Relaxed structures from a DFT study of Mo at the coincidence interface of Ru(0001) with Ta-terminated WC-type TaN(0001)

They can include metastable forms and reference structures, such as a clean host or a free molecule. Learned potentials proposed many of the starting structures, and made any amorphous part.

A periodic cell (MoN39Ru95Ta52), relaxed in r2SCAN with the first 42 atoms held:
187
Lattice="10.8172 0 0 -5.4086 9.368 0 -5.4086 3.1227 23.8692" pbc="T T T"
Ru -0.046 1.542 0.071
Ru 8.016 1.461 0.108
Ru 2.66 1.69 0.108
Ru -1.348 3.868 0.1
Ru 1.404 4 0.096
Ru -2.651 6.147 0.096
Ru -0.004 6.244 0.089
Ru 5.537 6.213 0.108
Ru 2.725 6.268 0.1
Ru -4.056 8.632 0.071
Ru -1.39 8.596 0.1
Ru 1.235 8.585 0.096
Ru 4.089 8.559 0.071
Ru 5.303 1.584 0.248
Ru 6.787 3.802 0.248
Ru 4.124 3.978 0.248
N 0.848 2.87 20.222
N -6.237 6.509 20.219
N -3.352 7.193 20.222
N 2.492 8.669 20.222
N -5.413 9.367 20.196
N -2.526 10.082 20.219
N -7.475 11.509 20.219
N 3.747 3.616 20.254
N -4.156 4.309 20.254
N -1.231 5.017 20.259
N 1.672 5.795 20.259
N -0.453 7.92 20.259
N 0.396 10.807 20.254
Ta 5.404 3.121 21.706
Ta -2.441 3.787 21.707
Ta 0.52 4.522 21.709
Ta 3.342 5.363 21.707
Ta -4.619 5.99 21.709
Ta -1.757 6.651 21.709
Ta 1.225 7.559 21.709
Ta -6.657 8.221 21.673
Ta -3.798 8.862 21.673
Ta -0.914 9.583 21.707
Ta -8.734 10.367 21.709
Ta -5.783 11.017 21.673
Ta -2.886 11.743 21.709
Ru -0.006 4.677 2.219
Ru -1.362 7.028 2.221
Ru 1.351 7.024 2.22
Ru 4.095 7.019 2.249
Ru -5.417 9.366 2.239
Ru -1.385 2.304 2.252
Ru 1.316 2.349 2.26
Ru 6.749 2.295 2.321
Ru 4.013 2.368 2.319
Ru -2.699 4.662 2.272
Ru 2.709 4.702 2.269
Ru 5.444 4.701 2.32
Ru -4.041 7.046 2.263
Ru 2.705 9.335 2.263
Ru -2.73 9.406 2.251
Ru -0.029 9.364 2.27
Ru -0.007 6.242 4.343
Ru 5.388 1.549 4.399
Ru 8.107 1.537 4.392
Ru -0.017 1.552 4.365
Ru 2.678 1.567 4.381
Ru -1.362 3.894 4.357
Ru 1.339 3.906 4.361
Ru 4.05 3.912 4.407
Ru 6.765 3.894 4.402
Ru -2.704 6.244 4.363
Ru 2.705 6.246 4.364
Ru 5.417 6.255 4.384
Ru -4.061 8.595 4.372
Ru -1.369 8.588 4.364
Ru 1.338 8.576 4.356
Ru 4.059 8.577 4.365
Ru -1.369 2.33 6.538
Ru 1.327 2.337 6.537
Ru 4.042 2.334 6.543
Ru 6.751 2.339 6.54
Ru -2.718 4.686 6.528
Ru -0.026 4.67 6.502
Ru 2.687 4.671 6.528
Ru 5.401 4.688 6.543
Ru -4.059 7.037 6.538
Ru -1.359 7.04 6.504
Ru 1.358 7.011 6.504
Ru 4.062 7.016 6.535
Ru 2.705 9.347 6.546
Ru -5.421 9.364 6.536
Ru -2.716 9.38 6.535
Ru 0.006 9.365 6.528
Ru -1.405 3.899 8.625
Ru 1.299 3.886 8.626
Ru -0.009 6.234 8.575
Ru 2.724 6.209 8.624
Ru -2.706 6.279 8.622
Ru 1.358 8.54 8.626
Ru -1.347 8.626 8.622
Ru -0.024 1.541 8.657
Mo 8.092 1.516 8.694
Ru 2.667 1.579 8.67
Ru 5.397 1.551 8.666
Ru 4.042 3.888 8.664
Ru 6.745 3.917 8.667
Ru 5.432 6.251 8.669
Ru -4.062 8.612 8.66
Ru 4.081 8.556 8.664
Ru -0.138 4.719 10.685
Ru 1.363 6.881 10.682
Ru -1.269 7.1 10.667
Ru -1.443 2.329 10.819
Ru 4.077 2.349 10.822
Ru 1.236 2.388 10.825
Ru 6.709 2.373 10.845
Ru 2.653 4.597 10.767
Ru 5.381 4.639 10.819
Ru -2.768 4.753 10.774
Ru 4.087 6.939 10.819
Ru -3.969 7.085 10.817
Ru 2.709 9.205 10.841
Ru -5.424 9.37 10.841
Ru -2.67 9.433 10.814
Ru 0.09 9.365 10.776
Ta 2.524 2.37 13.075
Ta 5.41 3.126 13.095
Ta -2.425 3.798 13.079
Ta 0.534 4.532 13.082
Ta 3.337 5.366 13.075
Ta -4.621 5.999 13.073
Ta -1.747 6.644 13.077
Ta 1.224 7.566 13.082
Ta -6.656 8.221 13.096
Ta -3.794 8.859 13.09
Ta -0.906 9.58 13.075
Ta 2.105 10.38 13.069
Ta -5.773 11.023 13.096
N 3.752 3.616 14.533
N -4.152 4.312 14.533
N -1.218 5.023 14.532
N 1.673 5.802 14.533
N -0.448 7.917 14.528
N 0.401 10.809 14.533
N -2.057 2.147 14.565
N 0.857 2.872 14.562
N 4.579 6.513 14.562
N -3.351 7.192 14.556
N 2.496 8.675 14.56
N -5.409 9.37 14.578
N -2.523 10.077 14.561
Ta 2.5 2.407 15.957
Ta 5.408 3.122 15.955
Ta -2.489 3.835 15.955
Ta 0.425 4.569 15.954
Ta 3.332 5.295 15.955
Ta -4.575 5.999 15.956
Ta -1.666 6.716 15.951
Ta 1.24 7.453 15.953
Ta -6.661 8.172 15.963
Ta -3.748 8.882 15.961
Ta -0.844 9.606 15.953
Ta 2.073 10.33 15.956
Ta -5.82 11.051 15.964
N 0.838 2.891 17.392
N 3.746 3.61 17.393
N -4.158 4.317 17.393
N -1.243 5.04 17.393
N 1.663 5.773 17.394
N -6.241 6.484 17.391
N -3.327 7.195 17.391
N -0.425 7.923 17.393
N 2.484 8.65 17.392
N -5.41 9.368 17.389
N -2.498 10.09 17.391
N 0.407 10.808 17.393
N -7.492 11.529 17.392
Ta 5.406 3.122 18.833
Ta -2.492 3.836 18.829
Ta 0.422 4.568 18.834
Ta 3.328 5.293 18.829
Ta -4.576 5.998 18.826
Ta -1.667 6.715 18.833
Ta 1.237 7.451 18.833
Ta -6.663 8.169 18.815
Ta -3.748 8.882 18.815
Ta -0.845 9.604 18.829
Ta -8.747 10.328 18.826
Ta -5.823 11.05 18.816
Ta -2.911 11.776 18.827

A periodic cell (MoN39Ru95Ta52), relaxed in r2SCAN with the first 42 atoms held:
187
Lattice="10.8172 0 0 -5.4086 9.368 0 -5.4086 3.1227 23.8692" pbc="T T T"
Ru -0.046 1.542 0.071
Ru 8.016 1.461 0.108
Ru 2.66 1.69 0.108
Ru -1.348 3.868 0.1
Ru 1.404 4 0.096
Ru -2.651 6.147 0.096
Ru -0.004 6.244 0.089
Ru 5.537 6.213 0.108
Ru 2.725 6.268 0.1
Ru -4.056 8.632 0.071
Ru -1.39 8.596 0.1
Ru 1.235 8.585 0.096
Ru 4.089 8.559 0.071
Ru 5.303 1.584 0.248
Ru 6.787 3.802 0.248
Ru 4.124 3.978 0.248
N 0.848 2.87 20.222
N -6.237 6.509 20.219
N -3.352 7.193 20.222
N 2.492 8.669 20.222
N -5.413 9.367 20.196
N -2.526 10.082 20.219
N -7.475 11.509 20.219
N 3.747 3.616 20.254
N -4.156 4.309 20.254
N -1.231 5.017 20.259
N 1.672 5.795 20.259
N -0.453 7.92 20.259
N 0.396 10.807 20.254
Ta 5.404 3.121 21.706
Ta -2.441 3.787 21.707
Ta 0.52 4.522 21.709
Ta 3.342 5.363 21.707
Ta -4.619 5.99 21.709
Ta -1.757 6.651 21.709
Ta 1.225 7.559 21.709
Ta -6.657 8.221 21.673
Ta -3.798 8.862 21.673
Ta -0.914 9.583 21.707
Ta -8.734 10.367 21.709
Ta -5.783 11.017 21.673
Ta -2.886 11.743 21.709
Ru -0.005 4.677 2.221
Ru -1.36 7.029 2.221
Ru 1.354 7.026 2.222
Ru -5.414 9.366 2.239
Ru -2.726 9.408 2.249
Ru -1.383 2.304 2.252
Ru 6.75 2.297 2.319
Ru 1.319 2.35 2.259
Ru 4.017 2.368 2.321
Ru -2.696 4.663 2.272
Ru 2.71 4.702 2.269
Ru 5.447 4.699 2.32
Ru -4.039 7.046 2.262
Ru 4.098 7.021 2.251
Ru 2.709 9.335 2.261
Ru -0.029 9.365 2.268
Ru -0.004 6.242 4.345
Ru 8.114 1.541 4.375
Ru -0.015 1.561 4.364
Ru 2.682 1.569 4.382
Ru 5.394 1.556 4.406
Ru -1.357 3.892 4.365
Ru 1.342 3.907 4.362
Ru 4.055 3.912 4.407
Ru 6.766 3.893 4.409
Ru -2.7 6.246 4.363
Ru 2.704 6.25 4.358
Ru 5.427 6.257 4.376
Ru -4.056 8.591 4.365
Ru -1.364 8.59 4.362
Ru 1.344 8.573 4.354
Ru 4.06 8.579 4.38
Ru -1.37 2.324 6.539
Ru 1.333 2.339 6.537
Ru 4.047 2.337 6.546
Ru 6.765 2.336 6.544
Ru -2.712 4.693 6.528
Ru -0.02 4.673 6.504
Ru 2.693 4.673 6.525
Ru 5.406 4.689 6.545
Ru -4.055 7.04 6.542
Ru -1.353 7.044 6.506
Ru 1.368 7.015 6.506
Ru 4.07 7.014 6.536
Ru -5.407 9.367 6.536
Ru -2.71 9.382 6.533
Ru 0.008 9.366 6.524
Ru 2.707 9.356 6.539
Ru -1.399 3.888 8.623
Ru 1.307 3.889 8.624
Ru 0 6.242 8.576
Ru 2.723 6.207 8.624
Ru -2.696 6.287 8.626
Ru 1.365 8.548 8.623
Ru -1.342 8.631 8.623
Ru 8.105 1.533 8.671
Ru -0.028 1.563 8.661
Ru 2.674 1.581 8.669
Ru 5.416 1.558 8.664
Ru 4.05 3.894 8.665
Ru 6.751 3.907 8.665
Ru 5.452 6.247 8.672
Ru -4.039 8.609 8.659
Mo 4.075 8.565 8.692
Ru -0.125 4.725 10.676
Ru 1.377 6.895 10.682
Ru -1.255 7.108 10.675
Ru -1.433 2.334 10.817
Ru 4.096 2.348 10.817
Ru 1.246 2.392 10.824
Ru 6.731 2.366 10.823
Ru 2.662 4.596 10.77
Ru 5.394 4.633 10.822
Ru -2.76 4.758 10.767
Ru 4.09 6.921 10.839
Ru -3.967 7.093 10.823
Ru 2.707 9.255 10.829
Ru -2.661 9.438 10.822
Ru 0.088 9.373 10.77
Ru -5.394 9.376 10.854
Ta 2.52 2.366 13.075
Ta 5.407 3.122 13.096
Ta -2.434 3.794 13.073
Ta 0.529 4.526 13.079
Ta 3.336 5.361 13.078
Ta -4.623 5.996 13.077
Ta -1.755 6.64 13.079
Ta 1.215 7.561 13.081
Ta -6.66 8.232 13.085
Ta -3.798 8.855 13.095
Ta -0.914 9.573 13.074
Ta 2.09 10.369 13.08
Ta -5.782 11.022 13.098
N 3.749 3.615 14.534
N -4.156 4.309 14.534
N -1.224 5.019 14.529
N 1.669 5.797 14.53
N -0.455 7.913 14.53
N 0.398 10.806 14.534
N -2.063 2.143 14.563
N 0.853 2.868 14.561
N 4.576 6.512 14.561
N -3.355 7.191 14.56
N 2.492 8.672 14.561
N -5.412 9.366 14.58
N -2.525 10.075 14.564
Ta 2.497 2.405 15.957
Ta 5.405 3.121 15.957
Ta -2.493 3.833 15.954
Ta 0.422 4.566 15.953
Ta 3.329 5.294 15.955
Ta -4.578 5.997 15.957
Ta -1.669 6.714 15.952
Ta 1.237 7.451 15.953
Ta -6.664 8.17 15.961
Ta -3.751 8.881 15.963
Ta -0.847 9.604 15.954
Ta 2.07 10.327 15.958
Ta -5.822 11.048 15.964
N 0.836 2.89 17.392
N 3.744 3.609 17.394
N -4.16 4.316 17.394
N -1.245 5.038 17.393
N 1.661 5.772 17.393
N -6.243 6.483 17.391
N -3.329 7.194 17.392
N -0.427 7.922 17.393
N 2.481 8.649 17.392
N -5.412 9.367 17.39
N -2.5 10.089 17.392
N 0.404 10.807 17.394
N -7.494 11.528 17.392
Ta 5.405 3.121 18.834
Ta -2.493 3.835 18.829
Ta 0.421 4.567 18.833
Ta 3.327 5.293 18.829
Ta -4.577 5.997 18.827
Ta -1.668 6.714 18.833
Ta 1.236 7.45 18.833
Ta -6.664 8.169 18.815
Ta -3.749 8.881 18.816
Ta -0.846 9.604 18.829
Ta -8.748 10.327 18.827
Ta -5.824 11.049 18.815
Ta -2.913 11.775 18.827

A periodic cell (MoN39Ru95Ta52), relaxed in r2SCAN with the first 42 atoms held:
187
Lattice="10.8172 0 0 -5.4086 9.368 0 -5.4086 3.1227 23.8692" pbc="T T T"
Ru -0.046 1.542 0.071
Ru 8.016 1.461 0.108
Ru 2.66 1.69 0.108
Ru -1.348 3.868 0.1
Ru 1.404 4 0.096
Ru -2.651 6.147 0.096
Ru -0.004 6.244 0.089
Ru 5.537 6.213 0.108
Ru 2.725 6.268 0.1
Ru -4.056 8.632 0.071
Ru -1.39 8.596 0.1
Ru 1.235 8.585 0.096
Ru 4.089 8.559 0.071
Ru 5.303 1.584 0.248
Ru 6.787 3.802 0.248
Ru 4.124 3.978 0.248
N 0.848 2.87 20.222
N -6.237 6.509 20.219
N -3.352 7.193 20.222
N 2.492 8.669 20.222
N -5.413 9.367 20.196
N -2.526 10.082 20.219
N -7.475 11.509 20.219
N 3.747 3.616 20.254
N -4.156 4.309 20.254
N -1.231 5.017 20.259
N 1.672 5.795 20.259
N -0.453 7.92 20.259
N 0.396 10.807 20.254
Ta 5.404 3.121 21.706
Ta -2.441 3.787 21.707
Ta 0.52 4.522 21.709
Ta 3.342 5.363 21.707
Ta -4.619 5.99 21.709
Ta -1.757 6.651 21.709
Ta 1.225 7.559 21.709
Ta -6.657 8.221 21.673
Ta -3.798 8.862 21.673
Ta -0.914 9.583 21.707
Ta -8.734 10.367 21.709
Ta -5.783 11.017 21.673
Ta -2.886 11.743 21.709
Ru -1.378 2.305 2.248
Ru -0.002 4.679 2.221
Ru -1.357 7.029 2.224
Ru 1.358 7.028 2.22
Ru 4.101 7.024 2.249
Ru -5.409 9.369 2.237
Ru 6.754 2.297 2.319
Ru 1.321 2.35 2.262
Ru 4.021 2.37 2.321
Ru -2.692 4.667 2.272
Ru 2.715 4.705 2.27
Ru 5.45 4.702 2.321
Ru -4.033 7.048 2.263
Ru 2.712 9.338 2.262
Ru -2.723 9.408 2.251
Ru -0.022 9.367 2.269
Ru 0.005 6.243 4.339
Ru 8.118 1.541 4.381
Ru -0.007 1.561 4.371
Ru 2.689 1.572 4.382
Ru 5.401 1.559 4.408
Ru -1.343 3.897 4.358
Ru 1.35 3.909 4.362
Ru 4.064 3.916 4.408
Ru 6.768 3.897 4.398
Ru -2.693 6.25 4.373
Ru 2.716 6.251 4.363
Ru 5.428 6.255 4.378
Ru -4.047 8.602 4.369
Ru -1.361 8.596 4.358
Ru 1.354 8.581 4.361
Ru 4.066 8.582 4.37
Ru -1.356 2.338 6.534
Ru 1.343 2.344 6.541
Ru 4.058 2.342 6.546
Ru 6.774 2.344 6.543
Ru -2.7 4.691 6.523
Ru -0.012 4.682 6.505
Ru 2.705 4.678 6.525
Ru 5.423 4.697 6.548
Ru -4.044 7.048 6.543
Ru 1.377 7.02 6.502
Ru 4.081 7.024 6.533
Ru -1.337 7.053 6.513
Ru -5.402 9.371 6.532
Ru -2.698 9.386 6.537
Ru 0.017 9.371 6.526
Ru 2.721 9.359 6.539
Ru -1.373 3.898 8.627
Ru 1.32 3.898 8.625
Ru 0.027 6.245 8.582
Ru 2.753 6.218 8.615
Mo -2.674 6.287 8.646
Ru 1.392 8.564 8.623
Ru -1.333 8.652 8.634
Ru 8.118 1.534 8.669
Ru -0.019 1.555 8.659
Ru 2.689 1.587 8.672
Ru 5.431 1.57 8.665
Ru 4.066 3.901 8.664
Ru 6.762 3.912 8.664
Ru 5.442 6.256 8.672
Ru -4.042 8.638 8.662
Ru 4.093 8.572 8.657
Ru -0.106 4.743 10.681
Ru 1.413 6.91 10.671
Ru -1.192 7.142 10.711
Ru -1.421 2.354 10.816
Ru 1.253 2.4 10.818
Ru 4.113 2.361 10.819
Ru 6.749 2.382 10.814
Ru 2.677 4.606 10.763
Ru 5.418 4.654 10.825
Ru -2.736 4.782 10.79
Ru 4.114 6.96 10.82
Ru -3.95 7.107 10.829
Ru 2.727 9.26 10.818
Ru -5.404 9.377 10.845
Ru -2.657 9.445 10.823
Ru 0.119 9.397 10.772
Ta 2.519 2.363 13.073
Ta 5.401 3.112 13.096
Ta -2.446 3.773 13.075
Ta 0.518 4.516 13.08
Ta 3.328 5.363 13.073
Ta -4.637 5.989 13.08
Ta -1.792 6.632 13.08
Ta 1.195 7.552 13.075
Ta -6.668 8.222 13.091
Ta -3.805 8.858 13.095
Ta -0.92 9.565 13.073
Ta 2.078 10.354 13.075
Ta -5.784 11.015 13.093
N 3.742 3.611 14.531
N -4.166 4.306 14.535
N -1.237 5.013 14.527
N 1.658 5.792 14.526
N -0.467 7.905 14.531
N 0.389 10.8 14.533
N -2.069 2.141 14.562
N 0.847 2.862 14.559
N 4.566 6.51 14.564
N -3.365 7.189 14.565
N 2.48 8.667 14.557
N -5.42 9.363 14.58
N -2.531 10.071 14.562
Ta 2.491 2.402 15.956
Ta 5.399 3.118 15.956
Ta -2.499 3.83 15.954
Ta 0.415 4.562 15.951
Ta 3.321 5.29 15.953
Ta -4.585 5.995 15.958
Ta -1.677 6.71 15.954
Ta 1.228 7.447 15.95
Ta -6.671 8.167 15.962
Ta -3.758 8.878 15.964
Ta -0.854 9.6 15.953
Ta 2.063 10.324 15.956
Ta -5.828 11.045 15.963
N 0.832 2.887 17.391
N 3.739 3.607 17.393
N -4.164 4.314 17.394
N -1.25 5.035 17.393
N 1.656 5.769 17.392
N -6.248 6.481 17.391
N -3.334 7.192 17.393
N -0.431 7.919 17.393
N 2.476 8.646 17.391
N -5.417 9.365 17.39
N -2.504 10.087 17.391
N 0.4 10.804 17.393
N -7.499 11.525 17.391
Ta 5.402 3.12 18.833
Ta -2.495 3.833 18.829
Ta 0.419 4.566 18.833
Ta 3.324 5.292 18.829
Ta -4.579 5.996 18.827
Ta -1.671 6.713 18.834
Ta 1.233 7.449 18.833
Ta -6.667 8.168 18.815
Ta -3.752 8.88 18.816
Ta -0.848 9.602 18.829
Ta -8.751 10.326 18.826
Ta -5.826 11.048 18.815
Ta -2.915 11.774 18.826

A periodic cell (MoN39Ru95Ta52), relaxed in r2SCAN with the first 42 atoms held:
187
Lattice="10.8172 0 0 -5.4086 9.368 0 -5.4086 3.1227 23.8692" pbc="T T T"
Ru -0.046 1.542 0.071
Ru 8.016 1.461 0.108
Ru 2.66 1.69 0.108
Ru -1.348 3.868 0.1
Ru 1.404 4 0.096
Ru -2.651 6.147 0.096
Ru -0.004 6.244 0.089
Ru 5.537 6.213 0.108
Ru 2.725 6.268 0.1
Ru -4.056 8.632 0.071
Ru -1.39 8.596 0.1
Ru 1.235 8.585 0.096
Ru 4.089 8.559 0.071
Ru 5.303 1.584 0.248
Ru 6.787 3.802 0.248
Ru 4.124 3.978 0.248
N 0.848 2.87 20.222
N -6.237 6.509 20.219
N -3.352 7.193 20.222
N 2.492 8.669 20.222
N -5.413 9.367 20.196
N -2.526 10.082 20.219
N -7.475 11.509 20.219
N 3.747 3.616 20.254
N -4.156 4.309 20.254
N -1.231 5.017 20.259
N 1.672 5.795 20.259
N -0.453 7.92 20.259
N 0.396 10.807 20.254
Ta 5.404 3.121 21.706
Ta -2.441 3.787 21.707
Ta 0.52 4.522 21.709
Ta 3.342 5.363 21.707
Ta -4.619 5.99 21.709
Ta -1.757 6.651 21.709
Ta 1.225 7.559 21.709
Ta -6.657 8.221 21.673
Ta -3.798 8.862 21.673
Ta -0.914 9.583 21.707
Ta -8.734 10.367 21.709
Ta -5.783 11.017 21.673
Ta -2.886 11.743 21.709
Ru -0.005 4.678 2.219
Ru -1.36 7.03 2.22
Ru 1.354 7.027 2.22
Ru 4.097 7.022 2.248
Ru -5.413 9.367 2.24
Ru -1.383 2.306 2.251
Ru 1.317 2.349 2.261
Ru 6.75 2.297 2.321
Ru 4.017 2.369 2.321
Ru -2.696 4.663 2.272
Ru 2.71 4.704 2.268
Ru 5.447 4.7 2.322
Ru -4.039 7.047 2.261
Ru 2.708 9.336 2.26
Ru -2.728 9.408 2.251
Ru -0.028 9.365 2.268
Ru -0.003 6.245 4.341
Ru 8.115 1.542 4.378
Ru -0.014 1.559 4.373
Ru 2.681 1.571 4.383
Ru 5.389 1.558 4.4
Ru -1.356 3.89 4.358
Ru 1.342 3.908 4.361
Ru 4.053 3.911 4.401
Ru 6.765 3.894 4.415
Ru -2.704 6.25 4.357
Ru 2.707 6.25 4.361
Ru 5.425 6.261 4.379
Ru -4.057 8.598 4.371
Ru -1.364 8.591 4.362
Ru 1.346 8.577 4.359
Ru 4.06 8.579 4.37
Ru -1.371 2.334 6.535
Ru 1.331 2.342 6.541
Ru 4.049 2.341 6.547
Ru 6.762 2.333 6.541
Ru -2.71 4.698 6.529
Ru -0.019 4.677 6.501
Ru 2.692 4.676 6.524
Ru 5.401 4.696 6.541
Ru -4.053 7.041 6.538
Ru -1.354 7.045 6.502
Ru 1.363 7.018 6.502
Ru 4.068 7.021 6.532
Ru -5.412 9.369 6.535
Ru -2.71 9.385 6.536
Ru 0.008 9.369 6.525
Ru 2.71 9.355 6.538
Ru -1.386 3.889 8.619
Ru 1.306 3.895 8.625
Ru -0.006 6.246 8.572
Ru 2.733 6.213 8.617
Ru -2.697 6.303 8.627
Ru -1.343 8.63 8.623
Ru 1.379 8.563 8.621
Ru 8.114 1.524 8.674
Ru -0.035 1.554 8.66
Ru 2.676 1.585 8.67
Ru 5.403 1.556 8.666
Ru 4.035 3.889 8.667
Mo 6.754 3.909 8.685
Ru 5.438 6.273 8.67
Ru -4.053 8.619 8.659
Ru 4.075 8.567 8.658
Ru -0.13 4.739 10.678
Ru 1.374 6.905 10.668
Ru -1.254 7.112 10.678
Ru -1.439 2.36 10.819
Ru 1.24 2.396 10.819
Ru 4.102 2.359 10.832
Ru 6.739 2.352 10.834
Ru 2.656 4.603 10.766
Ru 5.359 4.652 10.835
Ru -2.752 4.775 10.785
Ru 4.09 6.952 10.815
Ru -3.967 7.093 10.821
Ru 2.709 9.253 10.821
Ru -5.412 9.371 10.843
Ru -2.668 9.441 10.816
Ru 0.093 9.369 10.77
Ta 2.52 2.364 13.073
Ta 5.405 3.127 13.101
Ta -2.435 3.785 13.084
Ta 0.523 4.525 13.079
Ta 3.336 5.366 13.073
Ta -4.61 5.999 13.082
Ta -1.747 6.642 13.084
Ta 1.215 7.553 13.08
Ta -6.658 8.219 13.09
Ta -3.796 8.859 13.092
Ta -0.908 9.574 13.075
Ta 2.087 10.361 13.076
Ta -5.778 11.015 13.091
N 3.748 3.614 14.533
N -4.154 4.309 14.536
N -1.223 5.016 14.533
N 1.667 5.796 14.53
N -0.452 7.912 14.531
N 0.396 10.805 14.535
N -2.064 2.14 14.563
N 0.852 2.865 14.559
N 4.577 6.511 14.563
N -3.352 7.19 14.561
N 2.493 8.67 14.559
N -5.412 9.365 14.577
N -2.525 10.075 14.561
Ta 2.497 2.404 15.956
Ta 5.405 3.12 15.957
Ta -2.493 3.831 15.957
Ta 0.422 4.564 15.953
Ta 3.329 5.292 15.954
Ta -4.577 5.997 15.959
Ta -1.668 6.713 15.954
Ta 1.237 7.449 15.953
Ta -6.663 8.168 15.962
Ta -3.751 8.88 15.962
Ta -0.847 9.603 15.954
Ta 2.07 10.326 15.957
Ta -5.822 11.047 15.962
N 0.836 2.888 17.392
N 3.743 3.608 17.393
N -4.16 4.315 17.395
N -1.245 5.037 17.394
N 1.661 5.771 17.393
N -6.243 6.482 17.392
N -3.329 7.193 17.393
N -0.427 7.921 17.394
N 2.482 8.648 17.392
N -5.412 9.366 17.389
N -2.5 10.088 17.391
N 0.405 10.806 17.394
N -7.494 11.527 17.392
Ta 5.405 3.121 18.834
Ta -2.493 3.834 18.83
Ta 0.421 4.567 18.834
Ta 3.327 5.292 18.829
Ta -4.576 5.997 18.827
Ta -1.668 6.714 18.834
Ta 1.236 7.45 18.833
Ta -6.664 8.168 18.815
Ta -3.749 8.881 18.815
Ta -0.846 9.603 18.829
Ta -8.748 10.327 18.827
Ta -5.824 11.049 18.815
Ta -2.913 11.775 18.826
